Relaxed structures: Fm-3m Ir(111) on R-3m Sr3P2O8(0001)

4 cells of Ir(111) on 1 of Sr3P2O8(0001), with [01-1] along [1-210]; the film is strained by −1.1% and −1.1% in the plane and +0.7% along its normal. The learned potential PET-MAD placed the film on the substrate, for up to three pairs of terminations. DFT then relaxed up to 6 Å on each side of the interface, with the rest of the substrate held and the rest of the film rigid, and the same atoms of each slab alone.

The interface (Ir24O24P6Sr9), relaxed in r2SCAN+rVV10:
63
Lattice="5.3633 0 0 -2.6816 4.6447 0 0 0 46.08" pbc="T T F"
Sr -2.68 4.644 7.126
O 2.671 0.104 7.488
O 1.434 2.281 7.497
O 3.938 2.265 7.5
P 2.681 1.547 8.032
Sr 0.002 3.102 9.438
O 2.68 4.639 9.433
O 2.679 1.536 9.573
P 2.681 4.644 10.966
O 0.002 1.458 11.473
O -1.422 3.913 11.477
O 1.417 3.918 11.477
Sr 2.682 1.548 12
Sr 0 3.096 13.552
O 1.258 0.726 14.092
O 4.105 0.726 14.092
O 2.682 3.192 14.092
P 0 0 14.618
O 0 3.096 15.986
O 0 0 16.147
Sr 2.682 1.548 16.066
P 0 3.096 17.515
O -1.258 2.37 18.041
O 1.258 2.37 18.041
O 0 4.549 18.041
Sr 0 0 18.58
Sr 2.682 1.548 20.133
O -0.004 1.638 20.641
O -1.27 3.828 20.662
O 1.26 3.827 20.657
P -0.004 3.094 21.157
O 2.681 1.518 22.605
Sr -0.015 0.029 22.701
O -0.001 3.071 22.687
P 2.669 1.553 24.147
O 1.411 0.835 24.681
O 3.922 0.834 24.694
O 2.667 3.01 24.652
Sr -0.015 3.108 25
Ir 1.301 0.794 27.884
Ir 3.992 0.79 27.894
Ir 2.642 3.119 27.887
Ir -0.033 3.114 27.978
Ir -0.053 1.568 30.107
Ir 2.626 1.578 30.078
Ir -1.404 3.905 30.098
Ir 1.295 3.904 30.107
Ir 2.621 0.034 32.304
Ir 5.303 0.032 32.322
Ir 1.281 2.355 32.306
Ir 3.961 2.355 32.304
Ir 1.285 0.803 34.547
Ir 3.967 0.803 34.547
Ir -0.056 3.126 34.547
Ir 2.626 3.126 34.547
Ir -0.053 1.579 36.758
Ir 2.629 1.579 36.758
Ir -1.394 3.901 36.758
Ir 1.288 3.901 36.758
Ir 2.629 0.032 38.939
Ir 5.311 0.032 38.939
Ir 1.288 2.354 38.939
Ir 3.97 2.354 38.939

The strained slab of Fm-3m Ir(111) alone (Ir24), relaxed in r2SCAN+rVV10:
24
Lattice="5.3633 0 0 -2.6816 4.6447 0 0 0 25.6" pbc="T T F"
Ir 1.28 0.799 7.289
Ir 3.962 0.799 7.289
Ir -0.06 3.122 7.289
Ir 2.621 3.122 7.289
Ir -0.079 1.585 9.47
Ir 2.603 1.585 9.47
Ir -1.42 3.907 9.47
Ir 1.262 3.907 9.47
Ir 2.597 0.04 11.685
Ir 5.279 0.04 11.685
Ir 1.256 2.362 11.685
Ir 3.938 2.362 11.685
Ir 1.264 0.809 13.922
Ir 3.946 0.809 13.922
Ir -0.077 3.131 13.922
Ir 2.605 3.131 13.922
Ir -0.074 1.584 16.133
Ir 2.608 1.584 16.133
Ir -1.415 3.907 16.133
Ir 1.267 3.907 16.133
Ir 2.608 0.037 18.313
Ir 5.289 0.037 18.313
Ir 1.267 2.36 18.313
Ir 3.949 2.36 18.313
